Relaxed structures from a DFT study of Au on Rh's site at the 1/2⟨110⟩ edge dislocation in Rh (Fm-3m)

They can include metastable forms and reference structures, such as a clean host or a free molecule. Learned potentials proposed many of the starting structures, and made any amorphous part.

The defect in the perfect supercell (AuRh287), relaxed in PBEsol with the first 48 atoms held:
288
Lattice="21.3903 0 0 10.6951 19.6482 0 0 0 9.2623" pbc="T T T"
Rh 5.348 6.549 0
Rh 8.021 6.549 0
Rh 10.695 6.549 0
Rh 13.369 6.549 0
Rh 9.358 2.183 0.772
Rh 17.38 8.733 0.772
Rh 20.053 8.733 0.772
Rh 22.727 8.733 0.772
Rh 20.053 15.282 0.772
Rh 8.021 4.366 1.544
Rh 10.695 4.366 1.544
Rh 18.717 10.916 1.544
Rh 21.39 10.916 1.544
Rh 9.358 0 2.316
Rh 6.685 6.549 2.316
Rh 9.358 6.549 2.316
Rh 12.032 6.549 2.316
Rh 20.053 13.099 2.316
Rh 16.043 8.733 3.087
Rh 18.717 8.733 3.087
Rh 21.39 8.733 3.087
Rh 24.064 8.733 3.087
Rh 9.358 4.366 3.859
Rh 20.053 10.916 3.859
Rh 5.348 6.549 4.631
Rh 8.021 6.549 4.631
Rh 10.695 6.549 4.631
Rh 13.369 6.549 4.631
Rh 9.358 2.183 5.403
Rh 17.38 8.733 5.403
Rh 20.053 8.733 5.403
Rh 22.727 8.733 5.403
Rh 20.053 15.282 5.403
Rh 8.021 4.366 6.175
Rh 10.695 4.366 6.175
Rh 18.717 10.916 6.175
Rh 21.39 10.916 6.175
Rh 9.358 0 6.947
Rh 6.685 6.549 6.947
Rh 9.358 6.549 6.947
Rh 12.032 6.549 6.947
Rh 20.053 13.099 6.947
Rh 16.043 8.733 7.719
Rh 18.717 8.733 7.719
Rh 21.39 8.733 7.719
Rh 24.064 8.733 7.719
Rh 9.358 4.366 8.49
Rh 20.053 10.916 8.49
Rh 0.022 0.036 0.011
Rh 2.681 0.003 0.002
Rh 5.351 0.002 0.001
Rh 8.022 -0.001 0
Rh 10.694 -0.001 0
Rh 13.365 0.002 0.001
Rh 16.034 0.004 0.002
Rh 18.695 0.035 0.011
Rh 16.042 6.55 0
Rh 18.716 6.551 -0.001
Rh 21.391 6.551 0
Rh 24.065 6.55 0
Rh 8.02 13.09 0.001
Rh 10.697 13.091 0.002
Rh 13.371 13.097 0.001
Rh 16.044 13.098 0.001
Rh 18.717 13.099 0
Rh 21.39 13.099 0
Rh 24.063 13.098 0.001
Rh 26.736 13.097 0.001
Rh 1.34 2.188 0.773
Rh 4.014 2.186 0.773
Rh 6.685 2.184 0.772
Rh 12.031 2.183 0.772
Rh 14.702 2.186 0.772
Rh 17.376 2.188 0.773
Rh 20.053 2.192 0.773
Rh 6.684 8.732 0.773
Rh 9.358 8.731 0.773
Rh 12.033 8.731 0.773
Rh 14.706 8.732 0.772
Rh 25.401 8.732 0.772
Rh 9.358 15.247 0.796
Rh 12.032 15.282 0.771
Rh 14.708 15.281 0.772
Rh 17.381 15.281 0.772
Rh 22.725 15.281 0.772
Rh 25.398 15.281 0.772
Rh 28.075 15.282 0.77
Rh 2.673 4.366 1.543
Rh 5.348 4.367 1.544
Rh 13.368 4.367 1.544
Rh 16.043 4.366 1.543
Rh 18.716 4.371 1.544
Rh 21.391 4.371 1.544
Rh 8.021 10.912 1.545
Rh 10.696 10.912 1.545
Rh 13.37 10.915 1.544
Rh 16.043 10.915 1.544
Rh 24.064 10.915 1.544
Rh 26.737 10.915 1.544
Rh 13.375 17.466 1.549
Rh 16.046 17.465 1.545
Rh 18.717 17.465 1.544
Rh 21.389 17.465 1.544
Rh 24.06 17.465 1.545
Rh 26.731 17.466 1.549
Rh 10.717 17.464 1.578
Rh 29.389 17.465 1.578
Rh 1.343 0.004 2.317
Rh 4.015 0.002 2.317
Rh 6.686 0.001 2.316
Rh 12.03 0.001 2.316
Rh 14.701 0.002 2.316
Rh 17.372 0.005 2.318
Rh 20.053 0 2.311
Rh 4.012 6.551 2.316
Rh 14.705 6.551 2.316
Rh 17.379 6.551 2.315
Rh 20.053 6.552 2.314
Rh 22.728 6.551 2.315
Rh 9.358 13.093 2.318
Rh 12.034 13.096 2.317
Rh 14.707 13.098 2.316
Rh 17.38 13.098 2.315
Rh 22.726 13.098 2.316
Rh 25.399 13.098 2.316
Rh 28.073 13.097 2.317
Rh 2.676 2.186 3.089
Rh 5.349 2.184 3.088
Rh 8.022 2.183 3.088
Rh 10.694 2.183 3.088
Rh 13.367 2.184 3.088
Rh 16.04 2.186 3.089
Rh 18.715 2.187 3.086
Rh 21.392 2.187 3.086
Rh 5.348 8.733 3.088
Rh 8.021 8.731 3.089
Rh 10.695 8.731 3.088
Rh 13.369 8.733 3.088
Rh 10.697 15.277 3.093
Rh 13.373 15.279 3.087
Rh 16.045 15.281 3.087
Rh 18.717 15.282 3.087
Rh 21.39 15.282 3.087
Rh 24.062 15.281 3.087
Rh 26.734 15.279 3.087
Rh 29.41 15.277 3.093
Rh 4.011 4.368 3.859
Rh 6.685 4.366 3.86
Rh 12.031 4.366 3.859
Rh 14.705 4.367 3.859
Rh 17.378 4.369 3.859
Rh 20.053 4.366 3.86
Rh 22.729 4.369 3.86
Rh 6.683 10.913 3.859
Rh 9.358 10.916 3.859
Rh 12.033 10.913 3.86
Rh 14.707 10.914 3.86
Rh 17.38 10.916 3.86
Rh 22.727 10.916 3.859
Rh 25.4 10.914 3.86
Rh 12.037 17.465 3.861
Rh 14.712 17.465 3.86
Rh 17.381 17.465 3.859
Rh 20.053 17.465 3.86
Rh 22.726 17.465 3.86
Rh 25.395 17.465 3.859
Rh 28.069 17.465 3.859
Rh 30.748 17.465 3.86
Rh 0.001 0.005 4.626
Rh 2.678 0.003 4.633
Rh 5.349 0.001 4.632
Rh 8.021 0 4.631
Rh 10.694 0 4.631
Rh 13.367 0.001 4.632
Rh 16.038 0.003 4.632
Rh 18.714 0.005 4.626
Rh 16.043 6.549 4.63
Rh 24.064 6.55 4.63
Rh 18.717 6.551 4.63
Rh 21.39 6.551 4.63
Rh 8.02 13.095 4.633
Rh 10.696 13.095 4.633
Rh 13.371 13.096 4.63
Rh 16.044 13.098 4.631
Rh 18.717 13.099 4.631
Rh 21.39 13.099 4.631
Rh 24.062 13.098 4.631
Rh 26.735 13.096 4.63
Rh 1.339 2.185 5.402
Rh 4.012 2.184 5.403
Rh 6.685 2.184 5.403
Rh 12.031 2.184 5.404
Rh 14.704 2.184 5.403
Rh 17.377 2.186 5.402
Rh 20.053 2.189 5.401
Rh 6.684 8.732 5.404
Rh 9.358 8.73 5.404
Rh 12.033 8.731 5.404
Rh 14.707 8.731 5.403
Rh 25.4 8.731 5.403
Rh 9.358 15.282 5.408
Rh 12.039 15.277 5.402
Rh 14.71 15.28 5.403
Rh 17.381 15.281 5.403
Rh 22.725 15.281 5.403
Rh 25.396 15.28 5.402
Rh 28.068 15.278 5.402
Rh 10.717 17.466 6.141
Rh 29.389 17.466 6.141
Rh 2.674 4.367 6.175
Rh 5.348 4.367 6.175
Rh 13.368 4.367 6.175
Rh 16.042 4.367 6.175
Rh 18.715 4.37 6.174
Rh 21.391 4.37 6.174
Rh 8.021 10.911 6.174
Rh 10.695 10.911 6.175
Rh 13.369 10.916 6.176
Rh 16.043 10.914 6.175
Rh 24.064 10.914 6.175
Rh 26.738 10.916 6.176
Rh 13.376 17.464 6.17
Rh 16.047 17.465 6.174
Rh 18.718 17.465 6.175
Rh 21.389 17.465 6.175
Rh 24.06 17.465 6.174
Rh 26.731 17.465 6.17
Rh 1.336 0 6.949
Rh 4.013 0.001 6.947
Rh 6.686 0.001 6.947
Rh 12.03 0.001 6.947
Rh 14.703 0.001 6.947
Rh 17.38 0 6.948
Rh 20.053 0.035 6.923
Rh 4.011 6.55 6.947
Rh 14.705 6.55 6.947
Rh 17.379 6.551 6.946
Rh 20.053 6.551 6.946
Rh 22.727 6.55 6.946
Rh 9.358 13.09 6.946
Rh 12.035 13.094 6.946
Rh 14.709 13.096 6.947
Rh 17.38 13.098 6.947
Rh 22.726 13.098 6.947
Rh 25.398 13.097 6.946
Rh 28.072 13.094 6.946
Rh 2.676 2.185 7.718
Rh 5.348 2.184 7.718
Rh 8.022 2.183 7.719
Rh 10.694 2.183 7.719
Rh 13.368 2.184 7.718
Rh 16.04 2.185 7.718
Rh 18.715 2.191 7.718
Rh 21.392 2.192 7.718
Rh 5.347 8.732 7.718
Rh 8.021 8.731 7.719
Rh 10.695 8.731 7.719
Rh 13.37 8.732 7.718
Rh 10.716 15.247 7.708
Rh 29.39 15.246 7.708
Rh 13.377 15.278 7.717
Rh 16.047 15.28 7.718
Rh 18.717 15.283 7.719
Rh 21.389 15.283 7.719
Rh 24.06 15.28 7.718
Rh 26.73 15.279 7.717
Rh 4.012 4.367 8.49
Rh 6.684 4.366 8.491
Rh 12.031 4.366 8.491
Rh 14.704 4.367 8.49
Rh 17.378 4.37 8.49
Rh 20.053 4.371 8.49
Rh 22.728 4.37 8.49
Rh 6.683 10.912 8.491
Rh 9.358 10.911 8.491
Rh 12.034 10.912 8.491
Rh 14.707 10.914 8.491
Rh 17.38 10.916 8.49
Rh 22.727 10.916 8.491
Rh 25.4 10.915 8.491
Rh 12.077 17.465 8.49
Rh 14.713 17.465 8.491
Rh 17.378 17.465 8.491
Rh 20.053 17.465 8.491
Rh 22.729 17.465 8.491
Rh 25.393 17.465 8.491
Rh 28.03 17.465 8.491
Au 30.748 17.465 8.491
